Relaxed surfaces of LaYO4 (P21/m)

Miller indices refer to the conventional cell with roughly a = 6.7 Å, b = 4.0 Å, c = 6.5 Å, beta = 98.1°. A slab's termination, or an adsorbate's site, needn't be the most stable one. Unless it was free, the lattice is the bulk crystal's, which may come from another functional.

A (11-1) slab (8 La, 32 O and 8 Y atoms), relaxed in r2SCAN:
48
Lattice="7.6206 0 0 -2.9278 7.15 0 0 0 26.8959" pbc="T T F"
O 3.952 3.746 8.013
O 5.441 0.383 8.063
O 1.988 0.089 8.244
O 0.444 3.324 8.233
La 2.259 5.249 8.607
Y 3.765 1.677 8.783
La -1.704 4.598 8.869
Y -0.307 1.106 9.035
O -0.06 6.511 9.207
O 1.367 2.796 9.287
O 4.304 6.114 9.696
O 5.729 2.451 9.846
O 3.257 1.77 10.965
O 1.807 5.154 10.962
O -0.124 1.408 11.425
O -1.611 4.82 11.435
Y 1.604 3.08 11.796
La 0.104 6.657 11.754
Y 5.213 2.48 12.022
La 3.805 6.008 12.013
O 0.837 0.707 12.312
O -0.672 4.124 12.356
O 5.046 0.383 12.782
O 3.569 3.787 12.869
O 1.137 3.128 14.027
O -0.34 6.532 14.114
O 5.377 2.791 14.54
O 3.869 6.208 14.584
La 0.9 0.906 14.882
Y -0.507 4.435 14.874
La 4.602 0.258 15.142
Y 3.102 3.835 15.1
O 6.316 2.095 15.461
O 4.829 5.507 15.471
O 2.899 1.761 15.934
O 1.448 5.145 15.931
O -1.024 4.464 17.05
O 0.401 0.8 17.2
O 3.339 4.118 17.609
O 4.765 0.403 17.689
Y 5.012 5.809 17.861
La 6.41 2.317 18.027
Y 0.94 5.238 18.113
La 2.447 1.666 18.289
O 4.262 3.591 18.663
O 2.718 6.826 18.652
O -0.736 6.532 18.833
O 0.754 3.169 18.883

A (001) slab (4 La, 16 O and 4 Y atoms), relaxed in r2SCAN:
24
Lattice="4.0072 0 0 0 6.6058 0 0 0 26.6917" pbc="T T F"
O 3.005 2.66 7.891
O 1.002 6.175 7.896
La 1.002 3.83 8.333
Y 3.005 0.516 8.513
O 3.005 4.904 9.636
O 1.002 1.454 9.758
O 1.002 2.682 10.594
O 3.005 6.065 10.572
La 3.005 3.692 11.829
Y 1.002 0.416 11.91
O 3.005 1.35 12.442
O 1.002 4.872 12.438
O 1.002 0.543 14.249
O 3.005 3.628 14.254
Y 3.005 1.477 14.782
La 1.002 4.807 14.862
O 1.002 2.434 16.12
O 3.005 5.818 16.098
O 3.005 0.44 16.934
O 1.002 3.596 17.055
Y 1.002 1.378 18.179
La 3.005 4.669 18.359
O 3.005 2.324 18.796
O 1.002 5.839 18.801

A (11-2) slab (10 La, 40 O and 10 Y atoms), relaxed in r2SCAN:
60
Lattice="7.7262 0 0 -2.7601 9.0324 0 0 0 28.8977" pbc="T T F"
O 1.411 4.714 7.683
O 4.909 2.773 8.712
O 1.189 2.215 8.806
La -0.582 3.672 8.842
O 1.272 5.27 9.03
Y 2.906 3.622 9.097
La 4.935 0.981 10.221
O 4.292 8.165 10.231
O 0.14 8.33 10.226
Y 1.108 0.895 10.481
O 6.939 2.073 10.706
O 2.985 2.149 10.832
O -0.889 5.047 10.881
O 3.375 4.96 10.909
La 1.256 6.263 11.19
O 3.28 7.974 11.314
O -0.705 7.99 11.415
Y 5.094 6.278 11.498
O 5.096 1.69 12.679
La -0.734 3.402 12.661
Y 3.211 3.415 12.66
O 1.352 1.583 12.753
O 1.328 4.576 12.96
O 5.018 4.676 13.164
O 5.344 7.429 13.404
O 1.357 7.486 13.364
O 0.314 1.334 13.778
O 4.1 1.447 13.758
Y -0.497 8.643 13.814
La 3.347 8.704 13.833
O 3.404 3.998 15.14
O -0.536 4.111 15.12
La 1.397 5.773 15.065
Y 5.241 5.834 15.083
O -0.6 7.048 15.494
O 3.386 6.991 15.534
O 2.486 0.769 15.734
O 6.176 0.869 15.937
O 6.151 3.861 16.145
La 0.512 2.043 16.237
Y 4.293 2.03 16.237
O 2.408 3.755 16.218
Y -0.35 8.199 17.4
O 5.449 6.487 17.483
O 1.464 6.503 17.584
La 3.488 8.214 17.708
O 0.667 0.398 18.016
O 4.129 0.485 17.989
O 4.519 3.295 18.066
O 0.565 3.372 18.192
Y -1.33 4.549 18.416
La 2.569 4.463 18.677
O 4.604 6.147 18.672
O 0.452 6.312 18.667
Y 4.598 1.823 19.8
O 6.232 0.175 19.868
La 0.359 1.773 20.055
O 6.315 3.23 20.092
O 2.595 2.672 20.186
O 6.093 0.73 21.215

A (201) slab (8 La, 32 O and 8 Y atoms), relaxed in r2SCAN:
48
Lattice="4.0072 0 0 0 15.3856 0 0 0 25.9347" pbc="T T F"
O 1.002 3.608 7.983
O 3.005 11.317 8.138
La 3.005 2.468 8.495
O 3.005 8.68 8.597
Y 1.002 10.356 8.6
O 1.002 0.826 8.698
O 3.005 7.22 8.925
O 1.002 14.765 9.073
La 1.002 5.559 9.209
Y 3.005 13.193 9.305
O 1.002 12.247 9.782
O 3.005 4.469 9.875
O 1.002 9.519 10.625
O 3.005 1.72 10.73
Y 1.002 0.731 11.153
La 3.005 8.343 11.182
O 3.005 14.516 11.281
O 1.002 6.753 11.455
O 3.005 13.077 11.67
O 1.002 5.325 11.871
Y 3.005 3.699 11.977
La 1.002 11.436 12.036
O 1.002 2.727 12.412
O 3.005 10.337 12.649
O 1.002 15.355 13.286
O 3.005 7.58 13.523
La 3.005 14.255 13.899
Y 1.002 6.607 13.958
O 3.005 4.982 14.064
O 1.002 12.615 14.264
O 3.005 3.553 14.48
O 1.002 11.176 14.654
La 1.002 1.964 14.752
Y 3.005 9.575 14.782
O 1.002 8.586 15.204
O 3.005 0.787 15.309
O 1.002 5.837 16.059
O 3.005 13.444 16.153
Y 1.002 12.499 16.63
La 3.005 4.747 16.726
O 3.005 10.926 16.862
O 1.002 3.087 17.01
O 3.005 9.48 17.237
O 1.002 1.626 17.338
Y 3.005 15.336 17.335
La 1.002 7.838 17.44
O 1.002 14.375 17.797
O 3.005 6.698 17.952
